Relaxed structures from a DFT study of the etch step (*O)3SiF + HF(g) + H2O(g) → (*O)2SiF2 + *OH + H2O(g) (HF breaking the Si-O back bond, with H2O as the proton's relay) on α-cristobalite SiO2(101) with 4.9 F per nm²

They can include metastable forms, forms that only their symmetry keeps from distorting, and reference structures, such as a clean host or a free molecule. Many lattices were held, and may come from another functional. Learned potentials proposed many of the starting structures, and made any amorphous part.

A slab (9 F, 11 H, 57 O and 32 Si atoms), relaxed in r2SCAN+rVV10 with the first 40 atoms held:
109
Lattice="12.8567 0 0 -2.0524 12.6918 0 0 0 22.5" pbc="T T F"
H 7.08 2.814 6
H 3.353 5.987 6
H -0.375 9.16 6
H 8.755 12.333 6
H 1.73 0.184 6.474
H 10.859 3.357 6.474
H 7.132 6.53 6.474
H 3.405 9.703 6.474
O 5.86 1.102 7.332
O 2.133 4.275 7.332
O 11.262 7.448 7.332
O 7.535 10.621 7.332
Si 6.589 2.542 7.355
Si 2.862 5.715 7.355
Si -0.866 8.888 7.355
Si 8.264 12.061 7.355
Si 2.254 0.295 7.843
O 9.267 0.518 7.774
Si 11.383 3.467 7.843
O 5.539 3.691 7.774
Si 7.656 6.64 7.843
O 1.812 6.864 7.774
Si 3.929 9.813 7.843
O 10.941 10.037 7.774
O 0 2.816 7.898
O 9.129 5.989 7.898
O 5.402 9.162 7.898
O 1.675 12.335 7.898
Si 5.232 0.017 8.345
O 2.383 1.84 8.29
Si 1.505 3.19 8.345
O 11.512 5.013 8.29
Si 10.634 6.363 8.345
O 7.785 8.186 8.29
Si 6.907 9.536 8.345
O 4.058 11.358 8.29
O 7.806 2.577 8.414
O 4.078 5.75 8.414
O 0.351 8.923 8.414
O 9.481 12.096 8.414
Si 9.102 1.72 8.841
Si 5.377 4.891 8.849
Si 1.649 8.064 8.848
Si 10.779 11.239 8.845
O 10.411 2.67 8.868
O 6.681 5.847 8.866
O 2.953 9.02 8.868
O -0.774 12.195 8.869
O 5.265 0.644 9.834
O 1.544 3.812 9.837
O 10.678 6.997 9.831
O 6.935 10.167 9.834
O 8.876 1.124 10.32
O 5.18 4.299 10.337
O 1.447 7.466 10.334
O 10.58 10.65 10.334
Si 4.768 0.347 11.34
Si 1.043 3.51 11.338
O 9.462 5.192 11.264
Si 10.14 6.656 11.313
O 5.677 8.403 11.285
Si 6.399 9.848 11.325
O 1.991 11.592 11.345
O 0.35 2.05 11.354
O 11.032 0.6 11.753
Si 9.542 1.226 11.786
O 3.707 1.479 11.783
O 7.306 3.8 11.829
Si 5.825 4.431 11.819
O -0.038 4.626 11.773
Si 2.075 7.592 11.821
O 9.063 7.77 11.761
O -0.164 10.127 11.848
Si -1.65 10.753 11.821
O 5.335 10.965 11.787
O 3.548 6.934 11.863
Si 12.505 0.946 12.284
O 9.685 2.767 12.258
Si 8.81 4.118 12.285
O 5.95 5.98 12.26
Si 5.054 7.311 12.293
O 2.213 9.137 12.267
Si 1.338 10.484 12.312
O -1.529 12.293 12.308
O 6.016 0.406 12.359
O 2.274 3.58 12.375
O 11.362 6.715 12.369
O 7.634 9.87 12.366
O 8.657 0.355 12.799
Si 3.562 2.711 12.816
O 4.872 3.635 12.84
Si -0.201 5.862 12.798
O 1.108 6.792 12.834
Si 8.924 9.006 12.791
O 10.246 9.925 12.811
Si 5.23 12.214 12.814
F 8.911 4.781 13.715
F 5.072 7.911 13.748
F 12.399 1.524 13.759
F 1.33 11.046 13.781
F -0.439 5.291 14.246
F 8.715 8.455 14.244
F 3.314 2.16 14.263
F 4.999 11.675 14.266
F 7.644 2.401 14.437
H 8.501 2.412 14.869
H 10.712 2.154 15.075
H 10.186 3.549 15.423
O 9.968 2.612 15.485

A slab (9 F, 9 H, 56 O and 32 Si atoms), relaxed in r2SCAN+rVV10 with the first 40 atoms held:
106
Lattice="12.8567 0 0 -2.0524 12.6918 0 0 0 22.5" pbc="T T F"
H 7.08 2.814 6
H 3.353 5.987 6
H -0.375 9.16 6
H 8.755 12.333 6
H 1.73 0.184 6.474
H 10.859 3.357 6.474
H 7.132 6.53 6.474
H 3.405 9.703 6.474
O 5.86 1.102 7.332
O 2.133 4.275 7.332
O 11.262 7.448 7.332
O 7.535 10.621 7.332
Si 6.589 2.542 7.355
Si 2.862 5.715 7.355
Si -0.866 8.888 7.355
Si 8.264 12.061 7.355
Si 2.254 0.295 7.843
O 9.267 0.518 7.774
Si 11.383 3.467 7.843
O 5.539 3.691 7.774
Si 7.656 6.64 7.843
O 1.812 6.864 7.774
Si 3.929 9.813 7.843
O 10.941 10.037 7.774
O 0 2.816 7.898
O 9.129 5.989 7.898
O 5.402 9.162 7.898
O 1.675 12.335 7.898
Si 5.232 0.017 8.345
O 2.383 1.84 8.29
Si 1.505 3.19 8.345
O 11.512 5.013 8.29
Si 10.634 6.363 8.345
O 7.785 8.186 8.29
Si 6.907 9.536 8.345
O 4.058 11.358 8.29
O 7.806 2.577 8.414
O 4.078 5.75 8.414
O 0.351 8.923 8.414
O 9.481 12.096 8.414
Si 9.103 1.718 8.84
Si 5.377 4.892 8.846
Si 1.648 8.06 8.846
Si 10.772 11.236 8.843
O 10.408 2.673 8.865
O 6.68 5.848 8.867
O 2.951 9.02 8.87
O -0.774 12.187 8.869
O 1.561 3.85 9.819
O 10.71 7.03 9.815
O 6.924 10.167 9.841
O 5.269 0.602 9.86
O 8.913 1.117 10.324
O 5.193 4.288 10.332
O 1.454 7.414 10.311
O 10.502 10.648 10.319
O 9.376 5.319 11.219
O 0.454 2.047 11.311
Si 1.076 3.534 11.322
Si 10.16 6.724 11.297
O 5.722 8.42 11.344
O 1.897 11.587 11.347
Si 4.711 0.321 11.351
Si 6.441 9.869 11.353
O 11.115 0.658 11.732
Si 9.65 1.337 11.738
O 3.693 1.507 11.75
O 9.123 7.869 11.742
O -0.213 10.043 11.682
O 7.33 3.773 11.829
Si 5.85 4.42 11.807
O -0.049 4.598 11.77
Si 2.069 7.56 11.8
Si -1.655 10.748 11.771
O 3.567 6.957 11.852
O 5.418 11.001 11.854
O 9.817 2.908 12.088
Si 8.839 4.178 12.213
O 5.964 5.969 12.248
O 2.131 9.107 12.223
O -1.45 12.287 12.22
Si 12.609 0.954 12.252
O 2.315 3.644 12.35
Si 5.071 7.306 12.307
Si 1.24 10.438 12.269
O 11.368 6.697 12.364
O 7.678 9.92 12.387
O 5.895 0.294 12.464
O 8.697 0.631 12.829
Si 3.57 2.732 12.793
O 4.914 3.612 12.838
Si -0.2 5.834 12.799
O 1.127 6.738 12.815
Si 8.966 9.062 12.812
O 10.274 9.995 12.851
Si 4.656 11.726 13.066
F 3.587 10.686 13.596
F 12.555 1.504 13.728
F 8.894 4.719 13.691
F 1.01 10.975 13.73
H 8.963 0.617 13.753
F 5.083 7.859 13.781
F 3.312 2.174 14.236
F -0.429 5.285 14.25
F 8.75 8.471 14.249
F 5.421 11.991 14.419
